Relaxed structures: LaTi on amorphous HfO2

The learned potential PET-MAD made the oxide and the electrode by melting and quenching. DFT then relaxed the atoms toward forces of 0.1 eV/Å.

A periodic stack of oxide and electrode (Hf42La22O84Ti22), relaxed in r2SCAN:
170
Lattice="10.5 0 0 0 10.5 0 0 0 25.8912" pbc="T T T"
Hf 8.01 5.865 0.049
O 6.719 1.283 0.105
O 3.884 3.926 0.103
O 9.607 0.62 0.224
Hf 2.816 2.207 0.375
O 1.354 6.132 0.508
Hf 6.072 3.305 0.719
Hf 5.274 0.155 0.922
O 8.042 3.934 0.853
O 1.197 8.789 1.039
O 3.716 6.551 1.067
O 4.046 8.985 1.053
Hf 5.547 7.325 1.247
O 6.736 9.241 1.33
O 9.52 5.888 1.363
O 9.306 8.655 1.502
O 4.567 2.023 1.638
Hf 10.193 3.968 1.609
O 2.003 0.796 1.686
O 1.809 3.397 1.808
Hf 0.006 10.405 1.866
O 7.23 6.596 2.098
Hf 3.278 4.89 2.185
Hf 0.29 7.237 2.189
O 5.315 4.669 2.254
O 10.174 2.077 2.526
O 6.825 2.618 2.757
O 8.604 0.023 2.941
O 5.272 0.075 2.957
Hf 7.797 8.558 3.017
O 0.719 5.304 3.106
Hf 3.62 9.327 3.247
O 5.273 7.959 3.257
O 2.002 7.951 3.359
Hf 1.779 1.888 3.505
Hf 6.951 4.883 3.505
O 0.749 0.022 3.824
Hf 8.447 1.804 3.817
Hf 5.118 1.999 3.845
O 3.378 3.231 3.772
O 8.847 3.988 3.77
O 9.469 7.62 3.847
O 3.374 5.783 3.92
O 3.322 0.705 4.251
O 7.097 6.463 4.722
O 5.715 4 4.776
Hf 0.103 4.601 4.886
O 7.335 9.018 4.925
O 6.73 1.375 5.004
O 0.798 2.768 5.043
Hf 2.453 7.131 5.235
O 3.734 8.791 5.206
O 9.218 1.009 5.567
Hf 3.868 4.372 5.571
Hf 5.649 7.843 5.566
Hf 0.216 9.907 5.701
O 1.779 5.265 5.873
Hf 8.676 7.326 5.923
O 0.681 7.931 5.911
O 4.321 6.353 6.132
O 4.166 2.34 6.176
O 9.479 5.501 6.222
Hf 7.501 0.119 6.429
O 1.863 0.061 6.546
Hf 3.837 0.368 6.549
O 5.593 9.756 6.645
O 9.015 9.228 6.705
O 6.902 7.364 7.102
La 0.596 2.073 7.724
Ti 4.341 2.943 8.181
La 0.615 5.928 8.154
La 4.319 6.019 8.601
Ti 9.523 9.105 8.628
La 1.82 9.241 8.852
La 8.032 6.382 9.139
La 5.586 9.139 9.105
La 7.376 2.739 9.501
Ti 3.535 1.254 9.803
Ti 2.222 3.638 10.12
La 8.296 10.371 10.55
Ti 10.165 3.607 10.682
Ti 0.956 1.12 10.752
Ti 4.804 3.855 11.106
Ti 5.881 6.548 11.271
La 0.146 7.443 11.633
Ti 3.218 9.942 11.832
Ti 5.534 1.133 11.882
Ti 7.93 4.868 11.861
Ti 2.943 2.164 12.341
La 3.042 6.311 12.421
Ti 8.598 2.297 12.573
Ti 7.879 7.648 12.766
Ti 5.562 8.811 12.888
La 0.359 0.063 13.572
Ti 6.283 3.252 13.569
La 0.822 4.107 13.668
Ti 5.995 5.962 13.741
Ti 7.534 0.005 13.757
Ti 8.451 4.715 14.359
La 4.427 0.535 14.723
La 3.76 3.807 15.23
La 9.95 7.831 15.311
La 3.17 7.971 15.3
Ti 8.558 2.234 15.366
La 6.777 8.119 15.871
Ti 8.903 0.351 16.384
La 1.556 1.163 16.648
La 6.62 4.656 16.866
La 0.216 5.013 17.273
La 5.988 1.056 17.726
Ti 8.805 2.546 18.337
O 8.671 4.531 18.387
O 10.212 6.902 19.043
La 9.774 9.421 19.043
O 2.121 0.929 19.163
Hf 8.088 6.365 19.184
O 6.283 5.489 19.455
O 7.577 8.314 19.517
Hf 0.993 2.551 19.607
O 5.09 10.421 19.781
O 1.384 4.53 20.012
O 9.643 2.266 20.189
O 3.956 2.94 20.237
Hf 5.785 3.855 20.37
Hf 3.554 0.906 20.591
Hf 0.466 6.299 20.854
Hf 6.61 9.485 20.859
O 8.879 5.905 21.047
O 8.745 10.301 21.047
O 2.494 6.418 21.433
Hf 8.253 1.771 21.512
O 1.913 2.253 21.628
O 0.232 8.159 21.605
O 7.249 3.605 21.681
Hf 2.701 4.162 21.668
O 2.676 9.829 21.686
O 6.527 0.749 21.989
O 5.073 8.414 21.966
O 4.67 4.561 22.094
O 7.644 8.45 22.386
O 0.327 5.021 22.496
Hf 3.087 7.983 22.548
O 4.162 1.291 22.653
Hf 8.551 4.854 22.689
Hf 9.543 9.296 22.719
O 9.191 2.913 23.069
O 0.358 0.317 23.183
Hf 2.474 0.513 23.441
O 6.826 5.79 23.41
Hf 6.229 7.748 23.586
O 2.674 4.44 23.728
O 8.322 0.555 23.879
Hf 5.847 1.14 23.872
O 1.701 7.083 24.022
Hf 4.757 4.833 24.149
O 4.345 6.942 24.087
O 2.831 9.245 24.256
O 5.899 3.12 24.429
O 9.315 5.644 24.446
Hf 10.032 1.723 24.452
Hf 0.903 5.303 24.457
O 9.316 8.617 24.555
O 6.096 9.702 24.585
O 1.595 1.773 24.759
O 4.072 0.95 25.194
O 7.022 7.605 25.505
O 0.073 3.576 25.576
Hf 8.083 9.709 25.579
Hf 2.51 7.822 25.791
O 5.997 5.348 25.855

A periodic stack of oxide and electrode (Hf42La22O84Ti22), relaxed in r2SCAN:
170
Lattice="10.5 0 0 0 10.5 0 0 0 24.9561" pbc="T T T"
Hf 0.949 0.421 0.041
O 5.817 4.439 0.044
O 2.694 1.508 0.107
O 2.84 4.161 0.061
O 9.417 8.127 0.32
O 7.159 9.535 0.314
O 4.46 9.683 0.281
O 9.405 0.914 0.399
Hf 0.634 4.103 0.371
Hf 4.388 5.726 0.611
O 2.979 7.215 0.743
Hf 7.739 3.99 0.793
O 8.148 5.908 0.866
O 5.347 1.737 1.138
Hf 0.784 7.584 1.261
O 5.555 7.223 1.434
Hf 7.561 7.812 1.387
Hf 3.459 2.746 1.518
O 9.651 3.334 1.521
O 0.779 0.496 2.11
Hf 4.202 8.693 2.14
O 1.592 3.278 2.167
O 4.209 4.621 2.296
Hf 9.485 1.437 2.387
O 2.197 8.816 2.389
O 7.349 3.19 2.583
O 0.509 5.875 2.655
O 10.138 8.376 2.808
O 7.761 0.548 2.879
Hf 6.001 1.648 3.147
O 4.977 10.283 3.06
O 7.266 8.372 3.294
O 4.024 2.328 3.42
O 8.029 5.935 3.718
Hf 1.141 9.674 3.83
Hf 0.851 4.137 3.873
O 9.622 2.785 4.013
O 4.147 8.092 4.058
Hf 9.892 6.924 4.22
O 9.884 0.181 4.286
Hf 4.258 4.238 4.342
Hf 8.046 4.061 4.559
O 2.444 5.154 4.607
O 2.698 0.096 4.727
O 6.107 3.354 4.653
Hf 7.903 9.867 4.667
O 1.194 7.857 4.902
O 6.314 0.781 5.007
O 4.968 5.975 5.001
O 10.036 5.088 5.147
Hf 6.743 6.947 5.109
Hf 4.649 9.835 5.175
O 1.22 2.772 5.377
Hf 3.018 7.037 5.447
O 8.729 8.009 5.463
O 6.363 8.871 5.752
Hf 9.935 1.612 5.892
O 3.925 3.204 6.087
Hf 2.587 1.547 6.224
O 8.168 2.736 6.231
O 7.43 5.306 6.175
O 8.534 0.157 6.55
O 3.645 8.609 6.49
Hf 5.916 2.334 6.576
O 0.921 0.542 6.744
O 4.482 0.736 6.79
La 9.534 4.56 7.622
La 7.994 8.679 7.941
Ti 6.489 5.49 7.989
Ti 8.232 1.636 8.209
La 3.466 4.436 8.184
La 4.27 8.04 8.666
Ti 4.242 1.096 8.768
La 0.868 0.734 9.096
Ti 6.231 3.149 9.368
La 0.746 7.114 10.039
Ti 6.593 0.557 10.21
Ti 8.096 5.206 10.219
Ti 5.341 5.387 10.613
Ti 8.69 2.317 10.892
La 1.088 3.961 11.009
La 9.241 9.41 11.253
La 2.907 9.654 11.491
La 6.254 8.282 11.666
La 4.025 2.587 11.872
Ti 3.229 6.7 11.975
Ti 6.854 3.764 12.183
Ti 7.11 1.143 12.804
La 0.646 1.121 13.169
La 8.966 5.812 13.154
Ti 1.001 7.949 13.217
Ti 4.617 5.206 13.763
Ti 1.816 5.403 13.99
La 4.694 10.467 14.292
La 9.259 2.944 14.488
Ti 2.875 3.005 14.557
Ti 5.866 2.956 14.592
Ti 3.269 7.482 14.666
La 8.541 9.817 14.828
La 6.266 7.272 15.351
La 1.512 10.472 15.934
La 0.123 7.096 16.194
Ti 3.522 5.109 16.332
Ti 6.625 1.189 16.539
Ti 4.229 2.214 16.665
La 0.707 3.558 16.991
La 7.5 4.389 17.057
O 3.02 1.052 17.71
O 1.647 8.535 17.731
Ti 7.931 8.862 17.77
Ti 8.807 1.094 17.913
La 4.624 9.641 18.038
O 3.761 5.394 18.27
O 0.361 0.866 18.447
O 9.35 7.673 18.516
Hf 0.1 9.381 18.803
Hf 2.281 6.875 18.878
Hf 5.397 6.2 19.099
O 1.381 3.331 19.183
O 6.414 4.218 19.242
O 4.034 7.755 19.226
Hf 6.038 2.13 19.368
Hf 2.143 1.532 19.483
O 9.427 4.466 19.483
O 8.022 1.578 19.639
O 4.053 1.812 20.219
O 0.8 7.847 20.196
Hf 7.717 10.155 20.266
O 5.72 10.495 20.307
O 7.243 6.402 20.423
O 2.323 10.161 20.442
O 1.955 5.553 20.458
Hf 9.102 7.441 20.566
O 9.767 9.668 20.716
Hf 7.903 4.375 20.796
Hf 0.477 4.049 20.854
O 4.74 6.156 21.102
O 6.613 2.844 21.404
Hf 4.126 0.161 21.55
O 1.629 2.221 21.48
O 9.376 2.976 21.744
O 7.617 8.592 21.716
O 9.458 5.646 21.751
Hf 0.986 9.18 21.912
Hf 3.003 5.764 22.129
Hf 6.155 7.142 22.245
O 2.226 7.613 22.496
O 4.914 8.968 22.534
O 3.987 3.962 22.586
O 6.97 5.133 22.645
O 9.928 7.911 22.674
O 1.474 4.466 22.774
O 2.542 10.251 22.972
O 7.59 0.429 23.064
O 4.729 1.461 23.113
Hf 5.859 3.498 23.072
O 10.266 0.024 23.188
Hf 2.523 2.677 23.188
Hf 9.092 1.947 23.409
O 4.453 6.631 23.639
Hf 8.55 9.231 23.616
Hf 9.175 6.196 23.774
O 7.45 7.384 23.861
Hf 3.36 8.505 23.962
O 0.618 2.392 24.12
O 9.227 4.134 24.193
O 7.246 2.459 24.335
Hf 5.941 0.519 24.583
O 1.418 8.986 24.811
O 0.438 6.047 24.858

A periodic stack of oxide and electrode (Hf42La22O84Ti22), relaxed in r2SCAN:
170
Lattice="10.5 0 0 0 10.5 0 0 0 25.7844" pbc="T T T"
Hf 8.515 4.573 0.055
Hf 3.497 9.08 0.063
Hf 5.928 1.594 0.22
Hf 8.88 9.078 0.313
Hf 5.894 6.616 0.419
O 2.165 0.125 0.647
O 7.141 8.292 0.922
O 4.75 0.118 0.976
O 1.744 5.228 1.037
O 2.277 7.743 0.999
O 7.472 0.415 1.068
O 10.097 7.54 1.105
O 2.811 2.78 1.475
O 4.428 5.276 1.523
O 7.339 5.489 1.469
O 4.691 7.918 1.601
O 0.158 1.907 1.675
O 6.186 2.8 1.738
O 9.653 4.428 1.669
O 9.417 9.722 2.153
Hf 1.066 3.731 2.258
Hf 6.109 9.563 2.333
Hf 3.201 6.627 2.501
Hf 2.882 0.786 2.625
Hf 8.748 1.222 2.594
Hf 4.934 3.805 2.965
Hf 0.04 8.191 3.035
O 1.477 9.709 3.199
Hf 8.39 4.914 3.297
O 4.232 9.902 3.354
O 7.056 0.516 3.497
O 2.726 4.518 3.502
O 1.455 6.829 3.539
O 4.198 2.07 3.663
O 8.541 2.934 3.725
O 6.404 4.922 3.916
O 0.136 4.21 4.009
O 9.166 6.66 3.98
O 1.775 1.637 4.178
O 4.214 6.988 4.187
O 6.514 8.687 4.154
O 9.553 0.692 4.378
O 10.152 8.761 4.97
Hf 1.485 5.401 5.08
Hf 4.581 8.902 5.137
Hf 0.986 10.299 5.131
Hf 3.159 3.004 5.24
Hf 7.73 10.171 5.23
Hf 9.898 2.654 5.462
Hf 5.326 5.548 5.629
O 2.733 9.518 5.886
O 1.202 3.599 6.149
O 3.304 5.059 6.117
Hf 9.118 7.106 6.057
O 7.901 1.479 6.24
O 5.838 10.249 6.163
O 7.213 6.392 6.383
O 0.656 6.586 6.476
O 0.323 1.046 6.567
O 5.854 3.876 6.695
O 4.732 7.502 6.657
O 3.886 2.008 6.771
O 8.323 8.907 6.798
Hf 5.957 1.782 6.98
Ti 0.346 4.727 7.771
La 2.595 7.464 7.78
La 7.783 4.526 8.057
La 2.346 0.761 8.204
La 6.446 8.215 8.165
La 9.074 0.744 8.377
La 4.058 3.965 8.756
Ti 6.42 2.115 9.881
La 10.244 7.882 9.928
Ti 0.758 2.82 10.02
Ti 1.627 5.27 10.223
Ti 4.939 10.445 10.503
Ti 9.521 4.952 10.712
Ti 2.221 9.731 11.125
Ti 3.196 1.835 11.195
Ti 6.563 4.692 11.164
Ti 10.293 0.545 11.273
La 4.119 7.27 11.505
Ti 7.532 0.142 11.66
Ti 8.348 2.732 11.744
La 7.4 7.694 12.137
Ti 5.71 2.118 12.416
Ti 0.335 3.526 12.523
Ti 0.733 6.353 12.569
La 3.314 4.561 12.868
Ti 4.164 10.344 13.041
Ti 1.628 1.062 13.176
Ti 0.15 9.18 13.174
Ti 8.694 5.206 13.286
Ti 9.493 1.076 13.734
Ti 5.928 4.836 13.71
La 3.148 7.807 14.706
La 7.078 9.874 14.852
La 3.941 2.296 15.291
La 7.55 2.922 15.288
La 0.616 4.238 15.264
La 6.991 6.601 15.842
La 1.366 0.327 16.156
La 10.348 7.612 16.493
La 5.114 9.786 17.351
Ti 8.72 4.914 17.634
La 9.123 0.71 18.124
La 5.501 4.661 18.318
La 0.951 3.524 18.431
O 1.355 0.925 18.641
O 0.418 7.564 18.863
O 5.208 1.047 19.007
Hf 7.727 7.136 19.127
O 3.238 3.175 19.286
Hf 1.268 9.347 19.332
O 3.437 9.301 19.368
Hf 3.259 1.095 19.485
O 9.115 5.368 19.587
O 7.738 0.632 19.89
O 6.933 3.438 19.919
O 9.924 2.556 20.09
Hf 4.633 7.787 20.141
O 1.516 5.076 20.256
O 6.531 8.334 20.288
O 10.098 10.118 20.301
O 4.222 5.853 20.357
Hf 0.265 6.594 20.586
Hf 6.181 1.634 20.664
O 2.009 0.22 21.049
Hf 8.519 3.932 21.042
Hf 3.191 4.244 20.966
Hf 8.113 9.525 21.13
O 8.981 7.567 21.197
O 1.467 8.057 21.318
O 4.164 1.735 21.383
Hf 0.189 1.238 21.486
O 6.325 10.473 21.795
O 1.776 3.045 22.117
O 4.228 8.593 22.061
O 10.067 5.406 22.217
O 7.382 5.249 22.267
O 7.058 2.642 22.426
O 9.091 0.356 22.466
O 9.624 2.845 22.547
Hf 2.409 9.334 22.615
O 4.3 3.94 22.672
O 7.402 8.404 23.051
Hf 8.615 6.784 23.191
Hf 3.277 1.939 23.254
O 1.385 0.707 23.446
Hf 5.705 9.45 23.374
Hf 6.091 4.28 23.518
Hf 0.508 4.062 23.593
Hf 8.403 1.647 23.848
O 3.857 10.474 23.867
O 1.991 5.413 24.301
O 6.719 0.522 24.37
O 9.765 7.988 24.444
O 2.072 8.391 24.379
O 1.925 2.881 24.715
O 9.922 5.489 24.737
O 7.345 5.97 24.704
O 4.496 2.593 24.855
O 4.903 5.284 24.905
O 5.06 8.164 24.875
O 9.831 2.906 24.98
O 7.223 3.18 24.972
O 9.577 0.31 25.176
Hf 0.924 6.94 25.38
Hf 0.784 1.291 25.551
Hf 3.24 4.28 25.63
